Relaxed structures: I-42d CuAlTe2(001) on R-3m NiBr2(0001)

3 cells of CuAlTe2(001) on 10 of NiBr2(0001), with [010] along [1-100]; the film is strained by +4.9% and +0.9% in the plane and −3.6% along its normal. The learned potential PET-MAD placed the film on the substrate, for up to three pairs of terminations. DFT then relaxed up to 6 Å on each side of the interface, with the rest of the substrate held and the rest of the film rigid, and the same atoms of each slab alone.

The interface (21 Al, 60 Br, 21 Cu, 30 Ni and 42 Te atoms), relaxed in r2SCAN+rVV10:
174
Lattice="0 6.3097 0 -18.2144 0 0 0 0 53.76" pbc="T T F"
Br -14.572 0 7.175
Br -10.929 0 7.175
Br -7.286 0 7.175
Br -3.643 0 7.175
Br 0 0 7.175
Br -16.393 3.155 7.175
Br -12.75 3.155 7.175
Br -9.107 3.155 7.175
Br -5.464 3.155 7.175
Br -1.821 3.155 7.175
Ni -16.393 1.052 8.594
Ni -12.75 1.052 8.594
Ni -9.107 1.052 8.594
Ni -5.464 1.052 8.594
Ni -1.821 1.052 8.594
Ni -14.572 4.206 8.594
Ni -10.929 4.206 8.594
Ni -7.286 4.206 8.594
Ni -3.643 4.206 8.594
Ni 0 4.206 8.594
Br -14.572 2.103 10.013
Br -10.929 2.103 10.013
Br -7.286 2.103 10.013
Br -3.643 2.103 10.013
Br 0 2.103 10.013
Br -16.393 5.258 10.013
Br -12.75 5.258 10.013
Br -9.107 5.258 10.013
Br -5.464 5.258 10.013
Br -1.821 5.258 10.013
Br -16.393 1.052 13.246
Br -12.75 1.052 13.246
Br -9.107 1.052 13.246
Br -5.464 1.052 13.246
Br -1.821 1.052 13.246
Br -14.572 4.206 13.246
Br -10.929 4.206 13.246
Br -7.286 4.206 13.246
Br -3.643 4.206 13.246
Br 0 4.206 13.246
Ni -14.572 2.103 14.665
Ni -10.929 2.103 14.665
Ni -7.286 2.103 14.665
Ni -3.643 2.103 14.665
Ni 0 2.103 14.665
Ni -16.393 5.258 14.665
Ni -12.75 5.258 14.665
Ni -9.107 5.258 14.665
Ni -5.464 5.258 14.665
Ni -1.821 5.258 14.665
Br -14.572 0 16.084
Br -10.929 0 16.084
Br -7.286 0 16.084
Br -3.643 0 16.084
Br 0 0 16.084
Br -16.393 3.155 16.084
Br -12.75 3.155 16.084
Br -9.107 3.155 16.084
Br -5.464 3.155 16.084
Br -1.821 3.155 16.084
Br -14.571 2.103 19.321
Br -10.929 2.102 19.323
Br -7.287 2.103 19.32
Br -3.642 2.102 19.324
Br -0.001 2.103 19.322
Br -16.393 5.26 19.322
Br -12.749 5.259 19.323
Br -9.108 5.259 19.323
Br -5.464 5.259 19.323
Br -1.822 5.259 19.325
Ni -14.57 0.001 20.741
Ni -10.93 0 20.744
Ni -7.284 -0.001 20.74
Ni -3.643 0.001 20.744
Ni -0.001 0 20.743
Ni -16.393 3.159 20.736
Ni -12.751 3.153 20.74
Ni -9.106 3.157 20.739
Ni -5.468 3.154 20.738
Ni -1.819 3.154 20.742
Br -16.393 1.059 22.151
Br -12.751 1.052 22.166
Br -9.105 1.056 22.156
Br -5.467 1.054 22.16
Br -1.821 1.052 22.167
Br -14.571 4.205 22.16
Br -10.93 4.203 22.159
Br -7.286 4.207 22.164
Br -3.644 4.2 22.154
Br 0.002 4.207 22.165
Te -15.985 5.867 25.64
Te -9.927 5.89 25.632
Te -3.821 5.892 25.635
Cu -15.211 0.823 27.629
Cu -9.148 0.833 27.627
Cu -3.065 0.841 27.634
Al -17.067 5.087 27.694
Al -10.998 5.09 27.685
Al -4.918 5.101 27.678
Te -16.035 2.952 28.873
Te -9.965 2.96 28.874
Te -3.894 2.966 28.871
Te -13.084 6.186 28.881
Te -7.01 6.191 28.873
Te -0.939 6.188 28.882
Cu -14.606 4.614 30.308
Cu -8.528 4.62 30.307
Cu -2.46 4.618 30.31
Al -17.655 1.483 30.357
Al -11.584 1.483 30.354
Al -5.511 1.485 30.352
Te -13.089 3.091 31.79
Te -7.018 3.091 31.79
Te -0.946 3.091 31.79
Te -16.101 6.189 31.79
Te -10.029 6.189 31.79
Te -3.958 6.189 31.79
Al -14.595 1.485 33.246
Al -8.524 1.485 33.246
Al -2.452 1.485 33.246
Cu -17.629 4.64 33.212
Cu -11.557 4.64 33.212
Cu -5.486 4.64 33.212
Te -16.157 3.072 34.673
Te -10.085 3.072 34.673
Te -4.014 3.072 34.673
Te -13.032 6.203 34.67
Te -6.96 6.203 34.67
Te -0.889 6.203 34.67
Cu -17.633 1.482 36.108
Cu -11.561 1.482 36.108
Cu -5.49 1.482 36.108
Al -14.594 4.639 36.119
Al -8.523 4.639 36.119
Al -2.451 4.639 36.119
Te -13.065 3.034 37.555
Te -6.994 3.034 37.555
Te -0.922 3.034 37.555
Te -16.125 6.245 37.555
Te -10.053 6.245 37.555
Te -3.982 6.245 37.555
Cu -14.593 1.486 38.978
Cu -8.522 1.486 38.978
Cu -2.45 1.486 38.978
Al -17.631 4.64 39.011
Al -11.56 4.64 39.011
Al -5.488 4.64 39.011
Te -16.067 3.048 40.435
Te -9.996 3.048 40.435
Te -3.924 3.048 40.435
Te -13.121 6.227 40.439
Te -7.049 6.227 40.439
Te -0.978 6.227 40.439
Al -17.635 1.457 41.871
Al -11.563 1.457 41.871
Al -5.492 1.457 41.871
Cu -14.629 4.668 41.917
Cu -8.558 4.668 41.917
Cu -2.486 4.668 41.917
Te -12.985 3.154 43.287
Te -6.913 3.154 43.287
Te -0.842 3.154 43.287
Te -16.11 6.247 43.395
Te -10.039 6.247 43.395
Te -3.967 6.247 43.395
Al -15.047 2.075 44.538
Al -8.975 2.075 44.538
Al -2.904 2.075 44.538
Cu -16.969 3.993 44.572
Cu -10.897 3.993 44.572
Cu -4.826 3.993 44.572
Te -15.774 3.206 46.588
Te -9.703 3.206 46.588
Te -3.632 3.206 46.588

The strained slab of I-42d CuAlTe2(001) alone (21 Al, 21 Cu and 42 Te atoms), relaxed in r2SCAN+rVV10:
84
Lattice="0 6.3097 0 -18.2144 0 0 0 0 34.56" pbc="T T F"
Te -15.967 5.882 6.806
Te -9.896 5.881 6.807
Te -3.825 5.883 6.807
Cu -15.209 0.839 8.8
Cu -9.137 0.839 8.8
Cu -3.065 0.839 8.8
Al -17.071 5.09 8.839
Al -11 5.089 8.84
Al -4.928 5.09 8.84
Te -16.044 2.96 10.036
Te -9.973 2.959 10.037
Te -3.901 2.96 10.036
Te -13.084 6.181 10.043
Te -7.013 6.181 10.043
Te -0.941 6.181 10.043
Al -17.657 1.478 11.519
Al -11.586 1.478 11.519
Al -5.514 1.478 11.519
Cu -14.605 4.608 11.476
Cu -8.534 4.608 11.476
Cu -2.462 4.608 11.476
Te -13.088 3.087 12.954
Te -7.017 3.087 12.954
Te -0.945 3.087 12.954
Te -16.1 6.186 12.954
Te -10.028 6.186 12.954
Te -3.957 6.186 12.954
Al -14.594 1.482 14.41
Al -8.523 1.482 14.41
Al -2.451 1.482 14.41
Cu -17.628 4.637 14.376
Cu -11.557 4.637 14.376
Cu -5.485 4.637 14.376
Te -16.156 3.069 15.837
Te -10.084 3.069 15.837
Te -4.013 3.069 15.837
Te -13.031 6.199 15.834
Te -6.959 6.199 15.834
Te -0.888 6.199 15.834
Cu -17.632 1.478 17.272
Cu -11.56 1.478 17.272
Cu -5.489 1.478 17.272
Al -14.593 4.636 17.283
Al -8.522 4.636 17.283
Al -2.45 4.636 17.283
Te -13.064 3.031 18.719
Te -6.993 3.031 18.719
Te -0.921 3.031 18.719
Te -16.124 6.242 18.719
Te -10.053 6.242 18.719
Te -3.981 6.242 18.719
Cu -14.592 1.482 20.142
Cu -8.521 1.482 20.142
Cu -2.449 1.482 20.142
Al -17.63 4.637 20.175
Al -11.559 4.637 20.175
Al -5.487 4.637 20.175
Te -16.066 3.045 21.599
Te -9.995 3.045 21.599
Te -3.924 3.045 21.599
Te -13.12 6.224 21.603
Te -7.048 6.224 21.603
Te -0.977 6.224 21.603
Al -17.634 1.453 23.035
Al -11.562 1.453 23.035
Al -5.491 1.453 23.035
Cu -14.629 4.664 23.081
Cu -8.557 4.664 23.081
Cu -2.486 4.664 23.081
Te -12.984 3.15 24.451
Te -6.912 3.15 24.451
Te -0.841 3.15 24.451
Te -16.109 6.243 24.559
Te -10.038 6.243 24.559
Te -3.966 6.243 24.559
Al -15.046 2.072 25.702
Al -8.975 2.072 25.702
Al -2.903 2.072 25.702
Cu -16.968 3.99 25.736
Cu -10.896 3.99 25.736
Cu -4.825 3.99 25.736
Te -15.774 3.202 27.752
Te -9.702 3.202 27.752
Te -3.631 3.202 27.752
